Relaxed point defects in IZn3O6 (R3)

Each is one defect in a periodic cell, named by the atoms that it adds and removes. Nearby atoms may have rearranged, and its site needn't be the most stable one. Unless it was free, the lattice is the bulk crystal's, which may come from another functional.

One interstitial Zn atom (I8O48Zn25, charge -2), loosely relaxed in r2SCAN:
81
Lattice="0 0 -10.0299 -9.0763 5.2402 -3.3433 9.0763 5.2402 -3.3433" pbc="T T T"
O 0.568 8.936 -15.437
Zn -1.322 8.387 -14.758
O 3.064 8.051 -14.211
O -1.22 8.889 -12.873
O -5.271 4.668 -12.795
O 3.843 4.693 -12.774
O 1.157 6.316 -12.453
Zn -3.614 5.791 -12.381
O -1.457 5.805 -12.411
Zn 2.148 8.249 -12.41
Zn 5.534 5.611 -12.312
O 0.332 3.871 -12.223
O 7.429 5.444 -11.8
Zn -6.559 5.165 -11.396
O -5.591 7.014 -11.372
Zn -1.006 7.53 -11.406
Zn -1.31 3.077 -11.347
Zn 2.54 5.146 -11.337
O 3.205 7.049 -11.16
O -3.082 7.321 -11.187
O 2.947 2.728 -10.987
O -3.547 4.025 -10.989
O 5.449 3.738 -10.849
O 0.903 8.685 -10.827
Zn 9.027 5.257 -10.181
I 4.496 7.881 -10.11
O -7.144 4.951 -9.571
O -1.394 3.526 -9.463
O 2.127 4.811 -9.459
O -0.816 7.209 -9.466
Zn 6.054 4.458 -9.06
O -4.324 6.313 -9.074
O 4.855 6.315 -9.144
Zn 2.109 2.872 -9.048
Zn -3.212 4.408 -9.027
Zn 1.016 8.102 -8.949
O 3.174 8.278 -8.844
O 1.079 1.237 -8.708
I -0.081 5.216 -8.652
O -3.311 2.184 -8.051
Zn -6.042 5.851 -8.077
Zn -1.228 2.191 -8.035
Zn 3.172 5.704 -8
Zn -2.014 7.749 -8.009
O -1.322 9.658 -7.949
O -4.831 4.17 -7.832
O 4.468 4.165 -7.833
O -1.715 5.381 -7.677
O 0.905 6.547 -7.654
O 0.569 3.853 -7.546
O 7.018 5.395 -7.521
I 4.548 2.633 -6.771
O -0.738 1.88 -6.187
O -5.827 6.145 -6.11
O 3.111 6.216 -6.109
O -2.39 7.47 -6.126
O 3.036 3.119 -5.774
Zn 0.865 3.014 -5.726
O -3.328 3.589 -5.724
Zn -2.251 5.476 -5.696
Zn 1.441 7.192 -5.696
Zn 6.481 5.526 -5.628
O 5.572 3.578 -5.525
I -4.489 7.772 -5.298
Zn -2.055 2.347 -4.712
O -0.216 6.593 -4.679
Zn -5.696 4.858 -4.644
Zn 3.364 4.886 -4.633
O -1.194 4.249 -4.506
O -7.721 4.512 -4.538
O 1.37 4.555 -4.497
O -3.816 6.264 -4.336
O 5.25 6.411 -4.273
O 1.191 1.692 -4.202
I -0.008 0.017 -4.135
I -0.002 5.234 -3.431
O -2.413 2.351 -2.757
Zn 1.58 2.098 -2.318
I -4.492 2.688 -1.931
O 0.018 1.549 -1.281
I -0.003 0.01 -0.11

One interstitial I atom (I9O48Zn24, charge +1), loosely relaxed in r2SCAN:
81
Lattice="0 0 -10.0299 -9.0763 5.2402 -3.3433 9.0763 5.2402 -3.3433" pbc="T T T"
O -0.238 9.001 -15.659
I 1.513 8.305 -14.698
Zn -1.715 8.21 -14.567
O 3.338 7.771 -13.78
I 8.935 5.311 -13.415
O 3.702 4.772 -12.699
O -1.327 8.745 -12.74
O -5.142 4.713 -12.587
O 7.443 5.883 -12.476
Zn 5.378 5.73 -12.353
Zn -3.566 5.774 -12.391
O 0.297 3.7 -12.261
O 0.879 6.257 -12.329
O -1.591 5.52 -12.217
Zn 2.538 8.636 -12.05
Zn 2.4 5.275 -11.352
Zn -1.03 7.413 -11.36
Zn -6.478 5.433 -11.314
Zn -1.395 3.14 -11.245
O -3.147 7.301 -11.228
O 3.152 7.126 -10.962
O 2.794 2.795 -10.935
O -3.364 3.693 -10.862
O 5.486 3.919 -10.938
O 0.851 9.183 -10.849
O -0.668 7.297 -9.489
O 2.163 4.985 -9.445
O -6.854 5.236 -9.376
O -1.316 3.619 -9.332
Zn 2.161 3.057 -9.056
O -4.204 6.312 -9.101
Zn 6.036 4.406 -9.013
Zn -3.142 4.456 -8.984
O 0.954 1.069 -8.902
O 4.941 6.45 -8.921
Zn 0.942 8.406 -8.949
O 3.173 8.46 -8.782
I -0.004 5.289 -8.716
Zn -1.216 2.237 -7.979
Zn 3.271 5.753 -8.005
O 3.323 1.984 -7.931
O -3.308 2.078 -7.899
Zn -5.839 6.079 -7.929
Zn -1.978 7.676 -7.941
O -1.178 9.583 -7.935
O -4.755 4.186 -7.796
O 4.543 4.202 -7.774
O -1.603 5.532 -7.679
O 0.899 6.632 -7.673
O 7.478 5.462 -7.644
O 0.743 3.948 -7.538
I 4.597 2.657 -6.73
I -4.553 2.699 -6.639
O -0.726 1.948 -6.178
O 3.28 5.999 -6.088
O -2.658 7.39 -6.134
O -5.975 6.242 -6.032
Zn 1.329 6.061 -5.918
Zn 6.739 5.421 -5.754
Zn 0.868 3.059 -5.684
O -3.285 3.678 -5.696
Zn -2.234 5.463 -5.713
O 5.722 3.581 -5.571
O 3.144 3.03 -5.547
I 0.08 0.064 -5.262
I 4.715 7.742 -5.222
Zn -2.101 2.304 -4.705
Zn 3.542 4.795 -4.571
O -0.656 6.443 -4.589
O 1.29 4.668 -4.52
O -1.217 4.078 -4.447
Zn -5.677 4.955 -4.432
O 0.87 1.48 -4.261
O -7.723 4.618 -4.273
O 5.335 6.178 -4.342
O -4.036 6.409 -4.234
I -0.168 5.122 -3.341
O -2.559 2.204 -2.776
Zn 1.373 1.918 -2.319
I 4.417 2.618 -1.927
O -0.214 1.485 -1.236

One interstitial I atom (I9O48Zn24, charge +3), loosely relaxed in r2SCAN:
81
Lattice="0 0 -10.0299 -9.0763 5.2402 -3.3433 9.0763 5.2402 -3.3433" pbc="T T T"
O 0.233 9.05 -15.589
Zn -1.38 8.294 -14.746
O -0.124 6.868 -14.297
O 2.843 7.979 -14.304
O -5.358 4.583 -12.802
O 4.08 4.652 -12.602
O -1.541 5.388 -12.375
Zn -3.717 5.597 -12.448
Zn 5.63 5.804 -12.426
Zn 2.154 7.993 -12.366
O 7.683 5.904 -12.287
O 1.058 6.111 -12.087
O -1.096 8.596 -12.117
Zn -1.365 3.171 -11.401
Zn -6.562 5.02 -11.376
Zn 2.646 5.068 -11.183
Zn -1.379 6.865 -11.182
O -3.343 6.966 -11.117
O 3.306 6.962 -11.106
O -5.992 6.961 -10.958
O 3.091 2.975 -10.892
O -3.677 3.928 -10.893
O 5.886 3.668 -10.829
O 1.278 8.722 -10.704
I -0.45 9.536 -10.588
O -1.194 3.703 -9.559
O -0.835 7.819 -9.591
O -6.978 4.769 -9.478
O 1.965 4.734 -9.26
O 1.26 0.991 -9.144
Zn 2.366 2.78 -9.078
Zn -3.329 4.571 -9.056
O 4.851 6.265 -9.112
Zn 5.939 4.472 -9.007
O -4.453 6.397 -8.835
Zn 1.319 7.986 -8.822
I -0.059 5.169 -8.705
O 3.295 8.298 -8.743
O -3.24 2.193 -8.026
Zn -1.268 2.427 -8.018
O 4.336 3.9 -8.011
O -1.821 5.536 -7.925
Zn 3.281 5.621 -7.948
Zn -6.069 5.692 -7.878
Zn -2.061 7.72 -7.94
O 1.243 9.734 -7.873
O -4.778 4.158 -7.716
O 0.747 6.563 -7.564
O 0.248 3.806 -7.467
O 6.917 5.276 -7.495
I -4.513 2.615 -6.71
I 4.453 2.581 -6.669
I 0.341 0.575 -6.16
O 3.175 6.297 -6.177
O -1.158 1.824 -6.124
O -2.429 7.301 -6.085
O -6.115 6.283 -6.05
Zn -2.302 5.347 -5.88
Zn 1.148 3.56 -5.753
O 3.153 3.45 -5.67
O 5.695 3.535 -5.677
O -3.256 3.577 -5.687
Zn 6.49 5.572 -5.577
Zn 1.388 7.056 -5.649
I -4.408 7.829 -5.257
I 4.457 7.89 -5.316
O 1.21 1.727 -4.946
O -0.935 4.366 -4.726
Zn -5.79 4.944 -4.641
Zn -2.041 2.468 -4.532
O 1.553 4.99 -4.456
Zn 3.582 4.971 -4.483
O 7.646 4.446 -4.351
O -3.983 6.241 -4.304
O 5.107 6.341 -4.305
I 0.057 5.236 -3.379
O -2.442 2.319 -2.705
O 0.35 3.631 -2.472
Zn 1.435 2.034 -2.27
O -0.153 1.458 -1.26
I -0.033 0.022 -0.065

One interstitial I atom (I9O48Zn24, charge +5), loosely relaxed in r2SCAN:
81
Lattice="0 0 -10.0299 -9.0763 5.2402 -3.3433 9.0763 5.2402 -3.3433" pbc="T T T"
I -0.015 10.426 -16.61
O 0.407 8.966 -15.493
Zn -1.33 8.093 -14.722
O 3.242 8.309 -14.234
O -4.283 6.464 -14.147
O 5.588 6.85 -14.14
O -0.846 8.515 -12.918
I 0.013 10.168 -12.65
Zn -3.494 5.766 -12.494
Zn 2.515 7.924 -12.492
O -1.412 5.961 -12.434
O 1.323 6.204 -12.411
Zn 5.545 5.85 -12.101
O 7.778 5.78 -12.063
O 0.129 3.872 -12.026
O -3.307 4.115 -11.328
Zn -6.433 5.078 -11.341
O -3.195 7.351 -11.276
Zn -1.526 3.057 -11.199
Zn 2.434 5.14 -11.154
O 3.517 6.828 -11.211
O -5.775 6.976 -11.228
Zn -1.179 7.514 -11.221
O 2.892 3.169 -11.146
O 5.635 3.909 -10.895
O 0.343 9.49 -10.936
I -4.554 7.801 -10.074
O -7.043 4.705 -9.384
O -0.585 7.413 -9.448
O -1.442 3.63 -9.346
O 2.059 4.762 -9.3
Zn 2.3 2.823 -9.169
Zn -3.15 4.544 -9.189
O 3.007 8.584 -9.205
O 1.29 0.987 -9.096
Zn 5.585 4.642 -9.078
O -4.33 6.201 -9.124
Zn 1.092 8.183 -8.988
O 4.593 6.468 -8.777
I 0.033 5.217 -8.694
O 7.298 5.4 -8.251
O -4.625 3.968 -7.98
Zn -1.031 2.361 -7.909
Zn -5.852 5.602 -7.892
Zn -1.906 7.562 -7.923
Zn 3.032 5.708 -7.769
O 4.318 4.153 -7.679
O -1.575 5.583 -7.681
O 1.095 6.529 -7.668
O 0.501 3.826 -7.553
O -3.008 1.91 -7.44
O -1.417 9.479 -7.402
I -4.535 2.639 -6.651
I 8.126 5.699 -6.414
O -6.03 6.356 -6.153
O -0.365 1.942 -6.099
O -2.511 7.27 -5.958
O 3.133 6.323 -5.865
Zn 1.119 3.102 -5.796
Zn -2.179 5.338 -5.802
Zn 1.388 7.211 -5.795
O 3.117 3.052 -5.577
O 5.791 3.391 -5.612
O -3.425 3.691 -5.567
I -4.458 7.878 -5.313
Zn -1.881 2.516 -4.962
Zn -5.831 5.019 -4.665
O -0.006 6.491 -4.668
Zn 3.152 4.889 -4.557
O -7.892 4.567 -4.53
Zn 5.818 4.957 -4.482
O -1.267 4.322 -4.387
O 1.365 4.217 -4.186
O 0.404 1.465 -3.72
I -0.004 5.198 -3.322
O -2.09 1.923 -3.052
O 4.384 4.688 -3.108
O -5.311 4.436 -2.861
Zn 1.504 2.361 -2.369
I -4.465 2.748 -2.052
O -0.33 1.371 -1.152

One interstitial I atom (I9O48Zn24, charge +7), loosely relaxed in r2SCAN:
81
Lattice="0 0 -10.0299 -9.0763 5.2402 -3.3433 9.0763 5.2402 -3.3433" pbc="T T T"
Zn -1.301 8.423 -14.607
O 2.969 8.037 -14.439
O -4.201 6.503 -14.141
O -1.294 8.904 -12.741
O -4.98 4.597 -12.575
Zn 2.402 7.939 -12.582
Zn 5.681 5.701 -12.494
O 0.371 3.813 -12.391
O -7.7 6.021 -12.377
Zn -3.396 5.655 -12.307
O -1.361 5.797 -12.291
O 7.745 5.913 -12.338
O 1.262 6.288 -12.333
Zn -1.329 3.197 -11.437
O -3.184 7.275 -11.258
Zn -1.188 7.511 -11.259
Zn -6.412 4.931 -11.168
Zn 2.372 5.17 -11.166
O -5.826 6.89 -11.18
O 0.069 1.722 -11.083
O 5.817 3.876 -11.078
O 3.281 7.083 -11.02
O -3.335 3.67 -10.859
O 3.04 3.342 -10.808
O -0.069 9.122 -10.573
I 0.04 0.164 -10.125
O -0.973 3.997 -9.699
I 1.57 8.764 -9.561
O 1.567 5.468 -9.352
O -7.02 4.602 -9.308
O -0.978 6.764 -9.277
O 4.846 6.243 -9.153
Zn 2.187 2.688 -9.119
Zn 5.956 4.484 -9.111
O -4.329 6.342 -9.072
Zn -3.236 4.229 -9.022
O 3.443 8.386 -8.607
I -0.132 5.152 -8.536
O 4.271 4.029 -8.092
Zn 3.206 5.74 -8.066
Zn -2.788 7.093 -8.127
O -3.128 2.158 -8.015
Zn -5.982 5.774 -8.021
O -1.099 9.752 -7.984
O 7.319 5.66 -7.879
Zn -1.068 2.288 -7.828
O 0.691 3.574 -7.83
Zn -0.354 7.937 -7.699
O -4.645 4.233 -7.589
O -1.83 4.981 -7.626
O 0.414 6.242 -7.123
I 4.468 2.627 -6.876
I -4.379 2.631 -6.667
O 3.239 6.203 -6.245
O -5.762 6.891 -6.185
O -2.935 7.261 -6.199
O -0.465 2.094 -6
O 0.179 8.919 -5.986
Zn 6.758 5.344 -5.949
Zn 1.097 3.258 -5.804
O 5.702 3.582 -5.783
O 3.093 3.179 -5.732
Zn -2.353 5.354 -5.733
O -3.15 3.478 -5.586
Zn 1.576 6.863 -5.53
I -0.07 0.082 -5.376
I 4.67 7.78 -5.34
Zn 3.588 4.838 -4.751
O -7.488 4.933 -4.821
O 1.456 4.796 -4.557
Zn -1.84 2.491 -4.498
O -1.162 4.44 -4.485
O -0.108 6.862 -4.474
Zn -5.475 4.976 -4.342
O 5.031 6.232 -4.263
O 1.117 1.087 -4.209
I 0.057 5.332 -3.405
O 4.238 4.243 -2.94
O -2.348 2.087 -2.651
Zn 1.365 2.095 -2.546
I 4.539 2.731 -1.88

One interstitial I atom (I9O48Zn24, charge -1), loosely relaxed in r2SCAN:
81
Lattice="0 0 -10.0299 -9.0763 5.2402 -3.3433 9.0763 5.2402 -3.3433" pbc="T T T"
O 0.07 9.226 -15.374
Zn -1.432 8.257 -14.454
O 2.883 7.798 -14.433
O -0.058 6.764 -14.26
O -3.7 6.408 -14.075
I 8.848 5.302 -13.308
O -5.528 4.631 -12.772
O -1.498 8.851 -12.574
Zn 5.501 5.565 -12.517
O 1.502 5.742 -12.365
Zn -3.95 5.656 -12.283
O 7.407 5.993 -12.319
O -1.258 5.545 -12.16
Zn -6.818 5.274 -11.485
Zn -1.363 3.205 -11.417
O 4.155 6.384 -11.396
I 1.296 7.623 -11.404
Zn 2.9 4.857 -11.254
O -5.756 7.027 -11.316
Zn -1.361 7.453 -11.208
O -3.246 7.035 -11.104
O 2.942 2.818 -10.966
O 5.591 3.825 -11.03
O -3.797 3.9 -10.955
O 0.886 9.48 -10.503
I 4.625 7.806 -10.111
O -1.228 3.701 -9.588
O -6.985 5.226 -9.566
Zn -5.973 3.549 -9.52
O 2.163 4.942 -9.404
O -0.87 7.396 -9.287
Zn 5.934 4.578 -9.143
O 0.88 1.253 -8.958
Zn 2.227 3.027 -9.045
Zn -3.054 4.257 -9.022
O 5.342 6.454 -8.873
O -4.309 6.618 -8.825
I -0.117 5.295 -8.573
Zn 0.836 8.184 -8.55
O 2.747 7.863 -8.386
O -4.808 4.158 -8.164
Zn 3.23 5.941 -8.09
Zn -0.926 2.325 -7.986
O 4.408 4.074 -8.035
Zn -2.274 7.716 -7.953
Zn -5.908 5.848 -7.882
O -2.866 2.641 -7.675
O -1.802 5.316 -7.707
O 0.539 3.759 -7.625
O 7.661 5.671 -7.412
O 0.553 6.485 -7.263
I 4.49 2.68 -6.793
O 3.29 6.077 -6.16
O -0.654 1.964 -6.035
O -2.421 7.352 -6.044
O 2.994 3.248 -5.866
O -5.991 5.94 -5.931
O 5.647 3.761 -5.78
Zn 0.973 3.126 -5.731
Zn -2.418 5.396 -5.721
Zn 6.802 5.607 -5.638
Zn 1.483 6.732 -5.551
I 4.514 7.796 -5.455
O -3.641 3.861 -5.429
I 0.061 0.202 -5.178
I -4.44 7.67 -5.246
Zn -2.162 2.472 -4.674
Zn -5.728 4.465 -4.668
O 1.375 4.717 -4.652
Zn 3.559 4.791 -4.705
O -1.187 4.359 -4.577
O 5.199 6.357 -4.394
O 1.146 1.514 -4.322
O 7.58 4.376 -4.269
O -7.907 4.637 -4.262
I 0.039 5.092 -3.386
O 4.047 4.252 -2.967
O -2.513 2.395 -2.748
O 0.302 3.483 -2.52
Zn 1.407 1.673 -2.25
O -0.332 1.405 -1.257

One interstitial I atom (I9O48Zn24, charge +6, atomic moments summing to 0.9 μB), loosely relaxed in r2SCAN:
81
Lattice="0 0 -10.0299 -9.0763 5.2402 -3.3433 9.0763 5.2402 -3.3433" pbc="T T T"
Zn -1.287 8.416 -14.566
O 2.971 8.083 -14.415
I 0.052 5.305 -13.413
O -1.275 8.9 -12.7
O -5.006 4.609 -12.599
Zn 5.691 5.762 -12.526
Zn 2.42 7.925 -12.546
O 0.355 3.771 -12.405
Zn -3.423 5.703 -12.385
O -1.378 5.776 -12.273
O 7.718 5.879 -12.315
O 1.265 6.256 -12.3
Zn -1.325 3.173 -11.418
O -3.197 7.31 -11.304
Zn -1.189 7.509 -11.254
Zn 2.427 5.132 -11.168
O -5.798 6.887 -11.188
O 3.46 6.939 -11.178
Zn -6.441 4.948 -11.144
O 0.117 1.775 -10.991
O 5.827 3.75 -11.005
O 3.046 3.278 -10.807
O -3.345 3.654 -10.843
O -0.098 9.231 -10.514
I 0.066 0.151 -10.054
O -0.955 4.04 -9.718
I 1.53 8.674 -9.583
O 1.576 5.529 -9.362
O -7.023 4.589 -9.259
O -0.978 6.791 -9.292
O 4.905 6.204 -9.175
Zn 2.15 2.645 -9.118
Zn 5.953 4.443 -9.086
O -4.306 6.342 -9.085
Zn -3.238 4.269 -9.016
O 1.232 0.857 -8.751
O 3.391 8.202 -8.665
I -0.128 5.179 -8.543
Zn -2.761 7.14 -8.158
O 4.24 4.056 -8.079
O -3.046 2.203 -8.015
Zn -5.973 5.805 -8.027
Zn 3.215 5.795 -8.044
Zn -0.998 2.266 -7.856
O 7.316 5.692 -7.89
O -1.209 9.719 -7.901
O 0.702 3.608 -7.834
Zn -0.368 7.973 -7.659
O -4.697 4.187 -7.601
O -1.841 5 -7.64
O 0.391 6.254 -7.118
I 4.466 2.644 -6.882
I -4.361 2.574 -6.711
O -5.743 7.018 -6.313
O 3.176 6.245 -6.217
O -2.932 7.273 -6.241
O -0.49 2.126 -6.005
Zn 6.823 5.337 -5.951
O 0.173 8.804 -5.876
Zn 1.088 3.252 -5.776
O 5.707 3.591 -5.813
O 3.097 3.187 -5.729
Zn -2.372 5.358 -5.743
O -3.226 3.492 -5.562
Zn 1.525 6.995 -5.534
I -0.068 0.109 -5.372
O -7.288 5.015 -5.18
Zn 3.533 4.859 -4.716
Zn -1.863 2.511 -4.501
O -1.19 4.444 -4.48
O 1.448 4.776 -4.54
Zn -5.445 4.834 -4.408
O -0.116 6.835 -4.422
O 1.121 1.169 -4.268
O 4.993 6.243 -4.273
O -4.203 6.398 -4.234
O 4.276 4.306 -2.879
O -2.352 2.081 -2.64
Zn 1.366 2.009 -2.505
I -4.417 2.549 -1.988
I 4.556 2.715 -1.91

One interstitial O atom (I8O49Zn24, charge +2), loosely relaxed in r2SCAN:
81
Lattice="0 0 -10.0299 -9.0763 5.2402 -3.3433 9.0763 5.2402 -3.3433" pbc="T T T"
O 0.35 8.954 -15.721
Zn -1.333 8.45 -14.701
O 2.917 8.495 -14.279
O 5.023 6.99 -13.844
O -1.094 9.238 -12.863
O -5.289 4.715 -12.831
O 3.738 4.581 -12.576
Zn -3.568 5.826 -12.467
Zn 2.334 7.962 -12.505
O 7.645 5.642 -12.382
O -1.42 5.908 -12.386
O 1.196 6.266 -12.349
O 0.25 3.805 -12.217
Zn 5.535 5.484 -12.243
Zn -1.422 3.077 -11.257
Zn -6.668 5.161 -11.272
O -3.161 7.363 -11.294
Zn 2.453 5.063 -11.19
Zn -1.114 7.536 -11.233
O -3.526 4.202 -11.135
O -5.778 6.984 -11.131
O 3.248 6.953 -11.109
O 5.92 7 -11.01
O 2.979 2.636 -10.926
O 5.632 3.812 -10.854
O 0.218 9.167 -10.688
I 4.524 7.813 -10.057
I -4.502 7.856 -10.05
O -1.497 3.541 -9.398
O -0.564 7.152 -9.412
O 2.077 4.694 -9.338
O -7.348 4.819 -9.247
Zn 2.229 2.782 -9.072
Zn -3.157 4.52 -9.128
O -4.286 6.267 -9.066
O 3.104 8.507 -9.052
O 1.152 1.005 -9.002
Zn 5.835 4.668 -9.039
Zn 1.003 8.298 -8.985
O 4.648 6.386 -8.849
I -0.02 5.159 -8.612
Zn -1.151 2.156 -8.058
O -4.67 3.981 -7.975
Zn -5.873 5.648 -7.98
O -1.093 9.559 -7.961
Zn -1.889 7.67 -7.938
Zn 3.06 5.693 -7.779
O 7.3 5.74 -7.806
O 4.391 4.16 -7.738
O -1.64 5.51 -7.641
O 1.062 6.424 -7.618
O 0.424 3.667 -7.484
I 0.036 10.457 -6.784
O -0.228 1.438 -6.452
O -5.944 6.3 -6.203
O -2.378 7.525 -6.068
O 3.098 6.343 -5.878
Zn 1.066 3.023 -5.706
O 5.849 3.475 -5.672
O -3.313 3.568 -5.708
Zn -2.247 5.547 -5.702
Zn 6.774 5.46 -5.736
Zn 1.327 7.128 -5.737
O 3.172 3.128 -5.558
I -4.521 7.841 -5.305
I -0.046 0.06 -5.207
Zn -5.654 4.983 -4.703
O -1.221 4.316 -4.484
O -7.645 4.646 -4.523
O 1.361 4.552 -4.452
Zn 3.393 4.886 -4.5
O -0.163 6.704 -4.543
Zn -2.188 2.551 -4.442
O -3.876 6.246 -4.394
O 5.34 5.638 -4.299
O 0.79 1.432 -4.216
I 0.006 5.244 -3.372
O -2.519 2.214 -2.593
Zn 1.408 1.942 -2.34
I -4.61 2.923 -2.029
O -0.126 1.49 -1.174

One interstitial O atom (I8O49Zn24, charge +4), loosely relaxed in r2SCAN:
81
Lattice="0 0 -10.0299 -9.0763 5.2402 -3.3433 9.0763 5.2402 -3.3433" pbc="T T T"
O 0.203 9.021 -15.538
Zn -1.482 8.301 -14.587
O 3.016 8.361 -14.255
O 3.822 4.51 -12.743
O -1.503 8.828 -12.702
Zn -3.42 5.736 -12.494
O 7.625 5.855 -12.434
O -1.393 5.718 -12.304
Zn 5.473 5.683 -12.309
O 1.208 6.214 -12.335
Zn 2.248 8.061 -12.304
Zn -1.334 3.162 -11.329
Zn 2.495 5.058 -11.331
Zn -1.139 7.477 -11.299
Zn -6.716 5.112 -11.154
O 3.45 6.881 -11.202
O 5.583 3.926 -11.058
O -5.776 6.885 -11.146
O -3.171 7.113 -11.113
O 2.958 3.059 -10.815
O -3.269 3.671 -10.745
O 0.058 9.22 -10.694
O 1.428 8.768 -10.524
I -4.547 7.805 -10.05
O -0.931 3.918 -9.512
O 1.746 5.016 -9.469
O -0.45 6.794 -9.486
O -7.218 4.776 -9.329
Zn 5.833 4.438 -9.124
O 4.933 6.277 -9.078
O 1.176 1 -9.016
Zn 2.232 2.847 -8.992
Zn -3.199 4.632 -8.97
O -4.37 6.351 -8.877
O 3.308 8.224 -8.811
Zn 1.203 8.086 -8.74
I 0.083 5.222 -8.562
O -3.098 2.124 -7.961
Zn -1.076 2.299 -8.039
Zn 3.314 5.886 -7.95
O 4.3 4.039 -7.913
O -1.143 9.455 -7.856
O -4.747 4.108 -7.808
Zn -6.112 5.627 -7.838
Zn -2.068 7.651 -7.844
O 7.38 5.757 -7.695
O 0.731 3.73 -7.594
O -1.578 5.427 -7.637
O 1.094 6.465 -7.466
I -4.457 2.593 -6.753
I 0.001 10.439 -6.724
O -0.677 2.08 -6.163
O 3.372 6.752 -6.142
O -6.1 6.281 -5.988
O -2.478 7.332 -6.003
Zn 6.923 5.317 -5.835
Zn 0.999 3.119 -5.669
O 3.138 3.258 -5.67
O 5.82 3.534 -5.718
O -3.274 3.611 -5.711
Zn -2.343 5.437 -5.687
Zn 1.406 7.308 -5.602
I -0.138 0.171 -5.471
Zn -2.067 2.489 -4.629
O 1.413 4.716 -4.572
Zn -5.607 4.857 -4.637
Zn 3.437 4.885 -4.57
O -1.199 4.346 -4.49
O -0.128 6.759 -4.474
O 0.973 1.371 -4.433
O -7.612 4.498 -4.316
O -4.142 6.296 -4.19
O 4.888 6.307 -4.138
I 0.038 5.247 -3.405
O -4.69 4.177 -2.841
O -2.854 2.113 -2.725
Zn 1.235 1.844 -2.485
O 0.283 3.679 -2.373
I 4.435 2.638 -1.93
I -4.455 2.622 -1.798
O -0.25 1.382 -1.29

One interstitial O atom (I8O49Zn24, charge -2), loosely relaxed in r2SCAN:
81
Lattice="0 0 -10.0299 -9.0763 5.2402 -3.3433 9.0763 5.2402 -3.3433" pbc="T T T"
I -0.016 10.462 -16.619
O 0.149 8.94 -15.544
Zn -1.477 8.272 -14.592
O 2.801 8.104 -14.436
O 4.988 6.479 -14.148
O 3.829 4.588 -12.766
O -5.256 4.68 -12.815
O -1.475 8.804 -12.747
Zn 2.15 8.045 -12.499
Zn -3.601 5.676 -12.388
Zn 5.51 5.709 -12.357
O 1.252 6.031 -12.383
O -1.381 5.655 -12.231
O 7.653 5.843 -12.21
I -0.008 10.459 -11.842
Zn -1.349 3.016 -11.277
Zn 2.599 5.057 -11.263
O 3.332 7.008 -11.289
Zn -1.117 7.458 -11.315
O 0.65 8.539 -11.301
Zn -6.474 5.053 -11.243
O -3.153 7.138 -11.152
O 5.609 3.965 -11.091
O -5.753 6.977 -11.111
O -3.7 3.988 -10.943
O 3.101 2.889 -10.811
I -4.487 7.884 -10.074
I 4.46 7.877 -10.073
O 0.002 10.452 -9.912
O -1.464 3.583 -9.472
O -6.923 4.787 -9.396
O 2.057 4.842 -9.423
O -0.707 7.308 -9.337
Zn 0.83 8.594 -9.296
Zn 5.898 4.561 -9.146
O 2.963 8.443 -9.098
Zn 2.19 2.823 -9.016
Zn -3.15 4.52 -9.05
O 4.601 6.351 -9.024
O 1.219 0.892 -8.86
O -4.235 6.433 -8.892
I -0.012 5.224 -8.636
O 4.4 4.049 -7.953
Zn -5.934 5.77 -7.969
Zn -1.178 2.343 -7.908
O 7.082 5.609 -7.943
Zn 3.081 5.663 -7.914
Zn -1.974 7.787 -7.938
O -3.202 1.989 -7.762
O -4.636 4.163 -7.811
O 0.633 3.61 -7.749
O 1.292 9.658 -7.653
O -1.619 5.288 -7.592
O 0.956 6.324 -7.477
O -0.724 2.083 -6.069
O 3.163 6.242 -6.073
O -2.418 7.403 -6.13
O -6.012 6.192 -5.996
Zn 7.044 5.434 -5.947
Zn 0.992 3.057 -5.813
O 5.824 3.658 -5.754
O 3.195 3.283 -5.686
Zn -2.384 5.47 -5.705
Zn 1.347 7.14 -5.672
O -3.489 3.577 -5.545
I -4.544 7.842 -5.288
I 4.525 7.853 -5.292
O 1.312 1.517 -4.611
Zn -2.053 2.44 -4.627
O 1.302 4.608 -4.615
Zn -5.805 4.864 -4.589
Zn 3.363 4.945 -4.574
O -1.325 4.366 -4.466
O -0.161 6.696 -4.427
O 7.713 4.486 -4.317
O -3.787 6.42 -4.246
I -0.009 5.146 -3.39
Zn 1.184 1.642 -2.609
O -2.399 2.166 -2.647
O 0.254 3.569 -2.412
O 0.023 1.512 -0.978
